Relaxed crystal structures

HfNbC (Pmn21), relaxed in PBEsol:
{"group": "Pmn2_1", "cell": {"a": 3.223, "b": 5.186, "c": 5.333}, "sites": [["Hf", "2a", 0, 0.0278, 0], ["Nb", "2a", 0, 0.4722, 0.3699], ["C", "2a", 0, 0.7399, 0.6868]]}
